Relaxed structures from a DFT study of these cases, among others:
- the etch reaction HfF4(s) + 2 HCl(g) → HfF2Cl2(g) + 2 HF(g) of bulk HfF4 (C2/c)
- a top Hf atom (originally bonded to 6 F) carrying 1 Cl (the surface has 1 F fewer) on HfF4(100)
- the reaction Hf* + 4 F* + 2 HCl(g) → Hf vacancy + HfF2Cl2(g) + 2 HF(g) at a top Hf atom (originally bonded to 6 F) on HfF4(100)
- the reaction Hf* + 4 F* → Hf vacancy + HfF4(g) at a top Hf atom (originally bonded to 6 F) on HfF4(100)
- the reaction HfCl2* + 2 F* → Hf vacancy + HfF2Cl2(g) at a top Hf atom (originally bonded to 6 F) on HfF4(100)
- the reaction HfCl* + F* + HCl(g) → HfCl2* + HF(g) at a top Hf atom (originally bonded to 6 F) on HfF4(100)
- the reaction Hf* + 4 F* + 2 SiCl4(g) → Hf vacancy + HfF2Cl2(g) + 2 SiFCl3(g) at a top Hf atom (originally bonded to 6 F) on HfF4(100)
- a top Hf atom (originally bonded to 6 F) carrying 2 Cl (the surface has 2 F fewer) on HfF4(100)

They can include metastable forms and reference structures, such as a clean host or a free molecule. Learned potentials proposed many of the starting structures, and made any amorphous part.

A slab (Cl2F126Hf32), relaxed in r2SCAN+rVV10 with the first 54 atoms held:
160
Lattice="12.5099 0 0 -3.1301 12.1119 0 0 0 32.5" pbc="T T F"
F 6.862 3.337 6
F -0.847 4.198 6.009
F -0.958 9.393 6
F 3.844 10.254 6.009
F 12.185 1.041 6.611
F 3.534 3.062 6.595
F 4.365 7.097 6.611
F 8.224 9.118 6.595
F 9.27 5.714 6.898
F 1.45 11.769 6.898
F 7.005 0.626 7.086
F -0.815 6.682 7.086
F 9.272 3.13 7.294
F 1.452 9.186 7.294
Hf 7.364 2.529 7.61
Hf 10.753 4.718 7.566
Hf -0.456 8.585 7.61
Hf 2.933 10.774 7.566
F 1.586 2.205 8.095
F 6.276 8.261 8.095
F 4.196 5.037 8.199
F 8.885 11.093 8.199
F 5.468 2.561 8.308
F 10.158 8.617 8.308
F 11.482 2.902 8.389
F 3.661 8.958 8.389
Hf -0.117 1.059 8.47
Hf 3.429 3.119 8.461
Hf 4.573 7.115 8.47
Hf 8.118 9.175 8.461
F 7.421 4.031 8.985
F -0.319 5.206 9.028
F -0.399 10.087 8.985
F 4.371 11.262 9.028
F 1.973 4.347 9.243
F 6.662 10.404 9.243
F 10.512 0.708 9.254
F 3.602 1.217 9.28
F 8.157 1.512 9.276
F 6.129 6.044 9.302
F 2.691 6.764 9.254
F 8.292 7.274 9.28
F 0.337 7.568 9.277
F -1.691 12.1 9.302
F 9.638 5.04 9.384
F 1.818 11.096 9.384
F 0.243 1.979 10.409
F 4.248 3.604 10.396
Hf 7.881 5.522 10.368
Hf 1.084 5.927 10.354
F 4.932 8.034 10.41
F 8.938 9.661 10.396
Hf 0.06 11.578 10.368
Hf 5.774 11.983 10.354
F 7.154 0.312 11.409
F 6.284 4.602 11.421
F 2.784 5.403 11.411
F -0.676 6.355 11.398
F -1.536 10.651 11.407
F 7.472 11.459 11.411
F 4.669 0.398 11.498
F 2.287 0.915 11.52
F 9.425 1.51 11.527
F 8.657 3.918 11.47
F 0.613 4.205 11.458
F 9.341 6.451 11.513
F 6.975 6.979 11.521
F 1.625 7.573 11.505
F 0.843 9.983 11.477
F 5.303 10.261 11.458
F 0.001 0.391 12.349
Hf 0.911 2.267 12.331
F 2.778 3.079 12.348
Hf 4.384 4.427 12.312
Hf 5.607 8.328 12.337
Hf 9.078 10.484 12.307
F 4.692 6.448 12.357
F 7.474 9.143 12.363
F 11.413 2.582 12.7
F 3.61 8.637 12.701
F 9.847 8.628 12.74
F 5.162 2.574 12.751
F -0.269 8.125 13.047
Hf 5.964 0.708 13.109
F 7.548 2.076 13.112
Hf 9.422 2.88 13.139
F 10.32 4.762 13.082
Hf 10.65 6.773 13.107
Hf 1.618 8.915 13.128
F 2.511 10.809 13.087
F 0.882 3.587 13.939
F 5.681 4.78 13.95
F -0.211 5.773 13.902
F 5.608 9.664 13.947
F -2.099 10.809 13.915
F 4.494 11.83 13.912
F 4.008 0.501 13.967
F 9.75 0.997 14.025
F 1.616 1.214 14.027
F 8.074 4.206 14.041
F 3.159 4.886 13.954
F 8.718 6.594 14.044
F 1.901 7.032 14.001
F 6.296 7.278 14.049
F 7.882 10.98 13.965
F 0.281 10.19 14.065
F 6.062 1.416 15.037
F -1.681 7.515 15.017
F 2.426 9.234 15.04
F 10.172 3.221 15.057
Hf 1.414 5.248 15.054
Hf 7.128 5.704 15.126
Hf 6.137 11.334 15.067
Hf -0.653 11.736 15.083
F 8.304 0.791 16.119
F 2.302 3.675 16.071
F -0.196 4.441 16.136
F 7.092 9.785 16.068
F -2.447 12.088 16.132
F 6.722 3.921 16.196
F 8.869 5.247 16.248
F 5.367 6.038 16.241
F 0.514 6.807 16.153
F -1.049 10.015 16.234
F 4.567 10.49 16.161
F 1.136 11.274 16.175
F 2.812 6.088 16.314
F 10.578 0.079 16.442
F 2.827 1.151 16.411
F 7.455 7.263 16.479
Hf 6.874 2.01 16.976
Hf 10.444 4.144 16.989
Hf -0.897 8.076 16.961
F 9.599 8.497 16.974
Hf 2.684 10.166 16.963
F 4.864 2.41 17.078
F 11.529 2.33 17.155
F 8.792 2.905 17.247
F 3.804 8.341 17.152
F 1.018 8.946 17.21
F 10.886 6.155 17.337
F 6.225 0.063 17.35
Hf 12.024 0.491 17.81
Hf 2.899 2.645 17.882
Hf 4.061 6.467 17.869
Hf 7.723 8.782 17.883
F 3.992 4.471 18.133
F 8.826 10.608 18.098
F 1.294 1.2 18.373
F 1.496 3.762 18.531
F 6.294 9.871 18.52
F 6.859 2.195 18.838
F -0.947 8.288 18.818
F 2.742 10.078 18.831
F 10.519 4.068 18.855
Cl 6.095 6.903 19.089
F 11.099 0.73 19.419
F 8.623 8.26 19.449
F 3.644 1.949 19.458
Cl 2.463 6.795 19.499

A slab (Cl2F126Hf32), relaxed in r2SCAN+rVV10 with the first 54 atoms held:
160
Lattice="12.5099 0 0 -3.1301 12.1119 0 0 0 32.5" pbc="T T F"
F 6.862 3.337 6
F -0.847 4.198 6.009
F -0.958 9.393 6
F 3.844 10.254 6.009
F 12.185 1.041 6.611
F 3.534 3.062 6.595
F 4.365 7.097 6.611
F 8.224 9.118 6.595
F 9.27 5.714 6.898
F 1.45 11.769 6.898
F 7.005 0.626 7.086
F -0.815 6.682 7.086
F 9.272 3.13 7.294
F 1.452 9.186 7.294
Hf 7.364 2.529 7.61
Hf 10.753 4.718 7.566
Hf -0.456 8.585 7.61
Hf 2.933 10.774 7.566
F 1.586 2.205 8.095
F 6.276 8.261 8.095
F 4.196 5.037 8.199
F 8.885 11.093 8.199
F 5.468 2.561 8.308
F 10.158 8.617 8.308
F 11.482 2.902 8.389
F 3.661 8.958 8.389
Hf -0.117 1.059 8.47
Hf 3.429 3.119 8.461
Hf 4.573 7.115 8.47
Hf 8.118 9.175 8.461
F 7.421 4.031 8.985
F -0.319 5.206 9.028
F -0.399 10.087 8.985
F 4.371 11.262 9.028
F 1.973 4.347 9.243
F 6.662 10.404 9.243
F 10.512 0.708 9.254
F 3.602 1.217 9.28
F 8.157 1.512 9.276
F 6.129 6.044 9.302
F 2.691 6.764 9.254
F 8.292 7.274 9.28
F 0.337 7.568 9.277
F -1.691 12.1 9.302
F 9.638 5.04 9.384
F 1.818 11.096 9.384
F 0.243 1.979 10.409
F 4.248 3.604 10.396
Hf 7.881 5.522 10.368
Hf 1.084 5.927 10.354
F 4.932 8.034 10.41
F 8.938 9.661 10.396
Hf 0.06 11.578 10.368
Hf 5.774 11.983 10.354
F 7.151 0.305 11.402
F 0.602 4.197 11.442
F 6.289 4.601 11.405
F 2.765 5.393 11.421
F -0.647 6.369 11.436
F -1.541 10.654 11.415
F 7.464 11.458 11.432
F 4.657 0.396 11.5
F 2.284 0.917 11.525
F 9.444 1.516 11.506
F 8.662 3.916 11.469
F 9.37 6.443 11.5
F 6.983 6.992 11.491
F 1.624 7.572 11.523
F 0.829 9.966 11.462
F 5.299 10.265 11.474
Hf 0.918 2.275 12.338
Hf 4.386 4.429 12.307
F 4.683 6.445 12.314
Hf 5.605 8.325 12.328
Hf 9.075 10.479 12.318
F 0.001 0.385 12.36
F 2.788 3.079 12.362
F 7.472 9.145 12.36
F 5.169 2.57 12.72
F 11.43 2.555 12.718
F 3.614 8.636 12.743
F 9.858 8.623 12.753
Hf 5.955 0.715 13.1
F 7.559 2.056 13.076
Hf 9.439 2.867 13.117
F 10.363 4.741 13.058
Hf 10.659 6.759 13.133
F -0.267 8.12 13.135
Hf 1.605 8.925 13.128
F 2.501 10.813 13.056
F 0.905 3.641 13.916
F 5.722 4.754 13.893
F 8.728 6.538 13.946
F 6.323 7.245 13.945
F -2.137 10.819 13.933
F 4.468 11.809 13.92
F 4.024 0.526 14.01
F 9.716 0.969 14.006
F 1.609 1.221 14.046
F 8.108 4.155 14.035
F 3.201 4.903 13.977
F -0.224 5.799 14.002
F 1.932 7.035 14.035
F 5.629 9.636 13.994
F 0.241 10.255 14.007
F 7.856 10.922 14.024
F 6.098 1.453 15.012
F 10.215 3.194 15.037
F 2.302 9.288 15.034
Hf 1.47 5.266 15.109
Hf 7.168 5.684 15.067
F -1.774 7.495 15.099
Hf 6.093 11.338 15.068
Hf -0.673 11.741 15.1
F 2.312 3.611 16.016
F 5.386 6.139 16.039
F 7.572 7.394 16.131
F 8.286 0.736 16.165
F 6.716 3.944 16.165
F -0.143 4.428 16.169
F 8.916 5.256 16.193
F 0.561 6.859 16.195
F -1.163 9.907 16.204
F 4.48 10.445 16.153
F 1.027 11.251 16.221
F -2.438 12.034 16.168
F 6.928 9.879 16.329
F 10.608 0.135 16.352
F 2.803 1.158 16.448
F 2.838 5.963 16.487
Hf 6.863 2.026 16.96
F 4.866 2.442 17.029
Hf 10.459 4.118 16.966
Hf -0.895 8.031 17.017
Hf 2.613 10.159 16.986
F 3.362 8.222 17.06
F 11.526 2.312 17.17
F 8.778 2.899 17.179
F 6.154 0.086 17.299
F 0.909 9.026 17.332
F -1.563 6.089 17.356
F 9.542 8.248 17.404
Hf 12.006 0.46 17.8
Hf 4.372 6.584 17.817
F 5.571 8.377 17.83
Hf 7.598 8.626 17.829
Hf 2.941 2.735 17.866
F 8.669 10.55 18.013
F 4.107 4.546 18.087
F 1.22 1.282 18.368
F 1.578 3.886 18.532
Cl 6.825 6.118 18.643
F 6.856 2.179 18.823
F 10.455 4.025 18.835
F 2.857 10.115 18.842
F -0.89 8.15 18.891
F 10.997 0.636 19.369
F 3.643 1.93 19.412
F 7.572 8.893 19.681
Cl 3.425 6.935 19.888

A slab (Cl2F126Hf32), relaxed in r2SCAN+rVV10 with the first 54 atoms held:
160
Lattice="12.5099 0 0 -3.1301 12.1119 0 0 0 32.5" pbc="T T F"
F 6.862 3.337 6
F -0.847 4.198 6.009
F -0.958 9.393 6
F 3.844 10.254 6.009
F 12.185 1.041 6.611
F 3.534 3.062 6.595
F 4.365 7.097 6.611
F 8.224 9.118 6.595
F 9.27 5.714 6.898
F 1.45 11.769 6.898
F 7.005 0.626 7.086
F -0.815 6.682 7.086
F 9.272 3.13 7.294
F 1.452 9.186 7.294
Hf 7.364 2.529 7.61
Hf 10.753 4.718 7.566
Hf -0.456 8.585 7.61
Hf 2.933 10.774 7.566
F 1.586 2.205 8.095
F 6.276 8.261 8.095
F 4.196 5.037 8.199
F 8.885 11.093 8.199
F 5.468 2.561 8.308
F 10.158 8.617 8.308
F 11.482 2.902 8.389
F 3.661 8.958 8.389
Hf -0.117 1.059 8.47
Hf 3.429 3.119 8.461
Hf 4.573 7.115 8.47
Hf 8.118 9.175 8.461
F 7.421 4.031 8.985
F -0.319 5.206 9.028
F -0.399 10.087 8.985
F 4.371 11.262 9.028
F 1.973 4.347 9.243
F 6.662 10.404 9.243
F 10.512 0.708 9.254
F 3.602 1.217 9.28
F 8.157 1.512 9.276
F 6.129 6.044 9.302
F 2.691 6.764 9.254
F 8.292 7.274 9.28
F 0.337 7.568 9.277
F -1.691 12.1 9.302
F 9.638 5.04 9.384
F 1.818 11.096 9.384
F 0.243 1.979 10.409
F 4.248 3.604 10.396
Hf 7.881 5.522 10.368
Hf 1.084 5.927 10.354
F 4.932 8.034 10.41
F 8.938 9.661 10.396
Hf 0.06 11.578 10.368
Hf 5.774 11.983 10.354
F 7.15 0.317 11.396
F 6.283 4.604 11.416
F 2.78 5.399 11.42
F -0.664 6.357 11.417
F -1.532 10.655 11.412
F 7.466 11.453 11.413
F 4.662 0.4 11.49
F 2.287 0.925 11.518
F 9.437 1.511 11.524
F 8.661 3.916 11.465
F 0.613 4.204 11.459
F 9.349 6.442 11.515
F 6.976 6.981 11.518
F 1.624 7.558 11.522
F 0.844 9.964 11.457
F 5.297 10.261 11.452
F 0.001 0.387 12.336
Hf 0.913 2.273 12.335
Hf 4.385 4.43 12.317
Hf 5.605 8.329 12.333
Hf 9.075 10.48 12.305
F 2.782 3.085 12.37
F 4.689 6.45 12.355
F 7.474 9.139 12.367
F 5.167 2.577 12.733
F 11.425 2.578 12.717
F 3.604 8.63 12.705
F 9.864 8.623 12.729
Hf 5.959 0.713 13.093
F 7.553 2.078 13.091
Hf 9.426 2.878 13.133
F 10.34 4.756 13.076
Hf 10.658 6.765 13.122
F -0.257 8.109 13.091
Hf 1.614 8.918 13.123
F 2.512 10.813 13.057
F 5.694 4.781 13.933
F 5.582 9.67 13.932
F -2.133 10.804 13.917
F 4.491 11.84 13.893
F 4.007 0.519 13.968
F 9.752 0.997 14.025
F 1.594 1.211 14.025
F 0.907 3.606 13.958
F 8.085 4.204 14.026
F 3.18 4.893 13.998
F -0.205 5.771 13.965
F 8.722 6.594 14.018
F 6.304 7.287 14.035
F 0.256 10.233 13.994
F 7.867 10.975 13.964
F 1.926 7.034 14.059
F 6.08 1.434 15.009
F -1.705 7.502 15.043
F 2.361 9.286 15.019
F 10.179 3.221 15.053
Hf 1.444 5.245 15.11
Hf 7.145 5.713 15.109
Hf 6.119 11.333 15.054
Hf -0.675 11.73 15.065
F 7.024 9.736 16.031
F 8.311 0.819 16.105
F 2.317 3.642 16.122
F 4.534 10.538 16.144
F -2.457 12.058 16.146
F 6.731 3.941 16.179
F -0.159 4.417 16.193
F 8.896 5.236 16.215
F 5.368 6.063 16.193
F 0.536 6.815 16.195
F -1.07 9.975 16.182
F 1.08 11.281 16.164
F 2.794 1.136 16.393
F 10.557 0.013 16.465
F 2.82 5.987 16.516
F 7.5 7.237 16.451
Hf 6.876 2.029 16.942
Hf 2.645 10.203 16.948
F 4.838 2.432 16.956
Hf 10.449 4.132 16.987
Hf -0.915 8.07 16.982
F 3.714 8.391 16.98
F 11.466 2.283 17.133
F 9.576 8.476 17.057
F 0.987 8.983 17.244
F 6.177 0.102 17.294
F 8.774 2.924 17.263
F 10.895 6.139 17.345
Hf 12.005 0.458 17.816
Hf 2.968 2.573 17.897
Hf 4.191 6.632 17.869
Hf 7.645 8.8 17.868
F 8.883 10.576 18.126
F 1.228 1.321 18.326
F 5.892 7.56 18.355
F 6.403 10.094 18.529
F 1.786 3.85 18.667
F 6.817 2.155 18.807
Cl 4.706 4.465 18.842
F -0.959 8.276 18.841
F 2.8 10.127 18.809
F 10.549 4.044 18.852
F 3.676 1.526 19.288
F 8.326 8.008 19.43
F 11.152 0.715 19.459
Cl 2.726 7.105 19.588

A slab (Cl2F126Hf32), relaxed in r2SCAN+rVV10 with the first 54 atoms held:
160
Lattice="12.5099 0 0 -3.1301 12.1119 0 0 0 32.5" pbc="T T F"
F 6.862 3.337 6
F -0.847 4.198 6.009
F -0.958 9.393 6
F 3.844 10.254 6.009
F 12.185 1.041 6.611
F 3.534 3.062 6.595
F 4.365 7.097 6.611
F 8.224 9.118 6.595
F 9.27 5.714 6.898
F 1.45 11.769 6.898
F 7.005 0.626 7.086
F -0.815 6.682 7.086
F 9.272 3.13 7.294
F 1.452 9.186 7.294
Hf 7.364 2.529 7.61
Hf 10.753 4.718 7.566
Hf -0.456 8.585 7.61
Hf 2.933 10.774 7.566
F 1.586 2.205 8.095
F 6.276 8.261 8.095
F 4.196 5.037 8.199
F 8.885 11.093 8.199
F 5.468 2.561 8.308
F 10.158 8.617 8.308
F 11.482 2.902 8.389
F 3.661 8.958 8.389
Hf -0.117 1.059 8.47
Hf 3.429 3.119 8.461
Hf 4.573 7.115 8.47
Hf 8.118 9.175 8.461
F 7.421 4.031 8.985
F -0.319 5.206 9.028
F -0.399 10.087 8.985
F 4.371 11.262 9.028
F 1.973 4.347 9.243
F 6.662 10.404 9.243
F 10.512 0.708 9.254
F 3.602 1.217 9.28
F 8.157 1.512 9.276
F 6.129 6.044 9.302
F 2.691 6.764 9.254
F 8.292 7.274 9.28
F 0.337 7.568 9.277
F -1.691 12.1 9.302
F 9.638 5.04 9.384
F 1.818 11.096 9.384
F 0.243 1.979 10.409
F 4.248 3.604 10.396
Hf 7.881 5.522 10.368
Hf 1.084 5.927 10.354
F 4.932 8.034 10.41
F 8.938 9.661 10.396
Hf 0.06 11.578 10.368
Hf 5.774 11.983 10.354
F 7.164 0.31 11.429
F 8.666 3.901 11.436
F 6.285 4.601 11.416
F 2.777 5.404 11.426
F -0.656 6.357 11.431
F 0.845 9.961 11.443
F -1.534 10.657 11.412
F 7.467 11.46 11.425
F 4.662 0.387 11.513
F 2.284 0.923 11.51
F 9.442 1.515 11.506
F 0.611 4.202 11.453
F 9.348 6.441 11.52
F 6.972 6.977 11.514
F 1.626 7.572 11.503
F 5.3 10.259 11.454
Hf 0.916 2.274 12.336
F 2.784 3.084 12.35
Hf 4.384 4.426 12.312
Hf 5.607 8.328 12.336
F 7.474 9.137 12.347
Hf 9.075 10.481 12.308
F 0.002 0.39 12.364
F 4.689 6.448 12.364
F 5.173 2.572 12.731
F 11.428 2.571 12.718
F 3.608 8.628 12.716
F 9.863 8.626 12.724
Hf 5.96 0.712 13.128
F 7.561 2.061 13.12
Hf 9.428 2.873 13.106
F 10.349 4.751 13.056
Hf 10.65 6.77 13.133
F -0.258 8.108 13.099
Hf 1.609 8.922 13.106
F 2.521 10.807 13.064
F 0.901 3.629 13.939
F 8.067 4.237 13.921
F 5.679 4.766 13.925
F 5.597 9.675 13.94
F 0.245 10.256 13.95
F -2.13 10.81 13.917
F 4.042 0.527 14.009
F 9.746 0.954 13.99
F 1.663 1.234 14.008
F 3.181 4.851 14.005
F -0.251 5.79 14.015
F 8.745 6.598 14.032
F 1.916 7.003 13.994
F 6.343 7.281 14.02
F 7.876 10.906 14
F 4.453 11.84 13.987
F 10.11 3.194 15.025
F 2.312 9.235 15.018
F 6.077 1.48 15.055
Hf 1.445 5.274 15.091
Hf 7.151 5.669 15.081
F -1.728 7.576 15.057
Hf 6.139 11.334 15.077
Hf -0.669 11.723 15.072
F 0.704 0.076 16.065
F 2.203 3.631 16.149
F 6.747 3.878 16.103
F 5.391 6.103 16.122
F 1.086 11.21 16.143
F 8.37 0.797 16.177
F -0.161 4.44 16.198
F 8.89 5.162 16.165
F 0.553 6.849 16.195
F 6.901 9.704 16.155
F -1.085 9.972 16.166
F 4.536 10.495 16.182
F 2.921 1.107 16.449
F 2.853 5.997 16.418
F 7.599 7.186 16.443
F 7.534 12.067 16.4
Hf 6.919 2.008 16.982
F 11.373 2.247 17.045
Hf 10.461 4.087 16.977
Hf -0.898 8.075 16.987
F 3.574 8.284 17.018
Hf 2.651 10.138 16.957
F 4.887 2.556 17.14
F 6.156 0.09 17.242
F 9.57 8.616 17.16
F 8.759 2.935 17.342
F 10.843 6.159 17.257
F 0.952 8.989 17.33
Hf 2.983 2.605 17.82
Hf 7.663 8.678 17.829
Hf 12.099 0.432 17.874
Hf 4.268 6.5 17.901
F 1.07 2.026 18.134
F 5.735 8.115 18.122
F 3.366 4.509 18.31
F 8.037 10.586 18.332
F -2.054 11.567 18.562
F 10.664 4.093 18.837
F 2.871 10.148 18.815
F 6.845 2.023 18.85
Cl 6.089 5.341 18.917
F -0.978 8.135 18.854
F 11.178 0.953 19.424
F 3.474 1.814 19.441
F 8.139 7.961 19.487
Cl 3.022 7.099 19.759
